Relaxed structures: amorphous Sn37Zn33Ga30 oxide

A learned potential made each cell by melting and quenching, and DFT then relaxed it at 0 K.

A cell of the glass, with its volume free (Ga12O59Sn14Zn13), relaxed in r2SCAN+rVV10:
98
Lattice="10.5741 0 0 0 10.5741 0 0 0 10.5741" pbc="T T T"
O 6.246 3.596 0.004
Zn 10.031 2.633 0.238
Ga 4.452 4.046 0.314
O 6.155 1.023 0.474
O 3.342 2.583 0.529
O 1.506 8.707 0.549
Sn 7.873 10.345 0.482
Zn 1.253 4.854 0.624
Ga 6.52 7.417 0.828
Zn 0.385 10.304 0.939
Zn 4.275 0.983 1.254
O 8.843 1.365 1.283
Zn 6.925 2.627 1.573
O 0.326 3.583 1.688
O 8.13 6.817 1.657
O 4.596 5.183 1.765
Ga 3.643 6.979 1.838
O 2.017 6.013 1.997
O 5.356 7.723 2.187
O 1.211 0.795 2.329
O 7.935 9.665 2.403
O 5.215 2.579 2.717
O 0.095 8.993 2.708
Zn 8.242 5.104 2.807
O 3.727 0.117 2.925
Ga 1.202 2.526 2.873
O 8.009 3.162 3.052
Sn 8.989 8.082 3.141
Zn 8.423 1.005 3.175
O 3.003 8.15 3.326
Sn 1.855 9.769 3.402
Zn 4.942 9.015 3.526
O 2.735 3.494 3.569
Sn 4.961 4.412 3.598
Ga 2.167 5.418 3.669
O 9.59 6.207 3.741
Ga 4.662 1.413 4.066
O 6.7 5.269 4.096
O 5.983 0.12 4.151
O 3.822 5.827 4.441
O 0.623 2.313 4.692
Zn 7.353 3.299 4.928
O 8.413 8.552 5.018
O 8.416 0.844 5.094
O 1.233 4.927 5.1
O 0.802 10.252 5.112
O 5.405 3.158 5.287
O 5.651 8.142 5.285
O 3.343 1.463 5.353
Ga 2.188 3.065 5.405
Sn 10.022 5.577 5.595
Ga 10.168 1.068 5.656
O 9.009 3.779 5.697
Zn 6.596 6.447 5.656
Sn 6.927 9.824 5.656
Zn 3.87 7.311 5.789
O 3.131 9.189 5.905
O 0.224 7.467 6.245
O 8.313 6.204 6.586
Ga 3.828 0.248 6.693
Sn 1.321 9.152 6.73
O 2.937 3.762 6.915
O 5.633 0.202 7.052
Ga 4.878 3.705 7.054
O 5.502 5.498 7.12
Sn 9.05 7.959 7.208
O 10.021 9.795 7.332
O 10.081 1.764 7.421
O 0.033 4.869 7.443
O 7.407 8.969 7.418
O 2.998 6.583 7.458
O 7.086 3.113 7.64
Sn 9.105 3.494 7.686
O 2.332 0.485 7.759
Sn 1.908 5.079 8.23
O 4.566 2.325 8.406
O 4.468 8.52 8.379
O 1.426 8.577 8.604
Zn 6.071 9.536 8.634
Sn 4.735 6.512 8.727
Ga 9.85 0.375 8.789
O 9.281 7.199 9.075
O 7.999 0.8 9.184
Sn 6.406 2.097 9.225
Sn 2.512 1.793 9.359
O 1.443 3.487 9.369
O 3.811 4.852 9.353
O 8.966 3.877 9.659
Zn 8.222 5.671 9.659
O 1.124 6.131 9.826
Sn 3.007 8.902 9.785
O 6.422 6.316 9.885
Ga 0.262 7.812 9.931
O 0.568 1.12 9.974
O 3.517 0.169 10.193
O 9.62 9.561 10.245
O 6.635 8.976 10.393
O 3.887 7.309 10.572

A cell of the glass, with its volume free (Ga12O62Sn15Zn14), relaxed in r2SCAN+rVV10:
103
Lattice="10.7783 0 0 0 10.7783 0 0 0 10.7783" pbc="T T T"
O 8.099 1.334 0.151
Sn 1.36 1.807 0.29
O 2.491 3.571 0.493
O 4.398 7.611 0.584
O 8.491 9.589 0.578
O 0.022 0.205 0.651
Sn 7.203 3.053 0.794
O 3.347 1.188 0.894
Sn 8.765 7.651 1.027
Ga 4.227 3.12 1.159
Sn 5.689 6.247 1.344
O 2.273 8.756 1.5
O 4.324 4.887 1.686
Sn 9.004 0.485 1.81
O 7.04 4.799 1.793
O 0.503 2.415 2.012
O 5.658 2.1 2.075
O 7.08 7.559 2.054
O 10.389 7.995 2.051
Zn 0.822 9.709 2.183
Zn 1.677 3.884 2.318
O 8.371 2.416 2.459
O 1.707 5.709 2.691
Sn 4.016 0.844 2.883
O 9.578 5.364 2.852
Zn 9.937 3.456 3.045
O 4.722 9.797 2.973
Zn 3.305 8.482 3.134
O 3.234 2.804 3.2
Zn 6.478 9.126 3.206
O 7.662 10.662 3.233
O 10.292 10.689 3.274
O 2.2 0.087 3.393
Zn 3.497 5.409 3.383
O 4.66 6.98 3.356
Sn 0.2 6.708 3.521
Zn 7.839 5.14 3.625
Zn 6.91 1.68 3.78
O 1.608 8.121 4.232
Sn 0.913 0.969 4.604
O 10.556 2.562 4.642
Zn 9.208 9.65 4.622
O 4.919 1.433 4.692
O 6.25 4.976 4.754
O 9.697 7.705 4.803
O 6.981 7.992 4.755
Ga 5.617 6.708 4.922
Ga 3.699 2.893 5.153
O 3.38 4.74 5.199
O 0.362 5.537 5.299
O 8.678 4.616 5.621
O 7.317 2.15 5.689
O 0.063 10.378 5.823
O 2.267 1.889 5.862
Zn 10.484 3.573 6.249
Ga 6.964 3.979 6.226
Ga 1.986 5.417 6.186
Sn 1.168 8.628 6.158
O 8.154 10.175 6.188
O 5.419 9.923 6.292
Sn 9.477 6.339 6.364
Sn 5.783 1.11 6.641
O 5.232 7.356 6.6
Sn 6.945 8.598 6.699
O 4.994 3.008 6.752
O 2.435 7.086 6.763
O 2.404 9.957 6.903
Ga 8.847 0.751 7.26
O 10.608 7.712 7.328
O 7.861 6.935 7.367
O 1.334 4.277 7.456
Ga 4.038 9.586 7.523
O 9.707 2.337 7.57
Zn 2.461 1.314 7.72
Zn 4.017 6.666 7.831
O 6.641 4.521 8
O 4.391 0.538 8.163
O 7.153 1.063 8.18
O 9.599 5.21 8.182
Ga 4.989 3.691 8.601
O 6.765 8.981 8.685
O 9.355 10.483 8.787
O 3.292 2.71 8.898
Ga 9.605 3.51 9.017
O 3.944 5.207 8.958
O 3.897 8.397 8.987
Ga 7.77 5.761 9.05
Zn 10.742 6.91 9.113
Sn 2.117 4.307 9.333
O 1.522 0.709 9.351
O 0.887 8.619 9.741
Ga 0.17 10.266 9.651
Sn 7.518 10.551 9.756
O 0.396 3.267 9.93
O 1.573 6.142 10.007
Ga 5.534 8.381 10.02
Zn 4.489 0.906 10.075
O 8.23 4.04 10.129
O 9.088 6.803 10.116
O 6.432 6.632 10.196
O 5.467 2.942 10.384
Sn 2.514 7.813 10.597
O 5.72 10.21 10.65
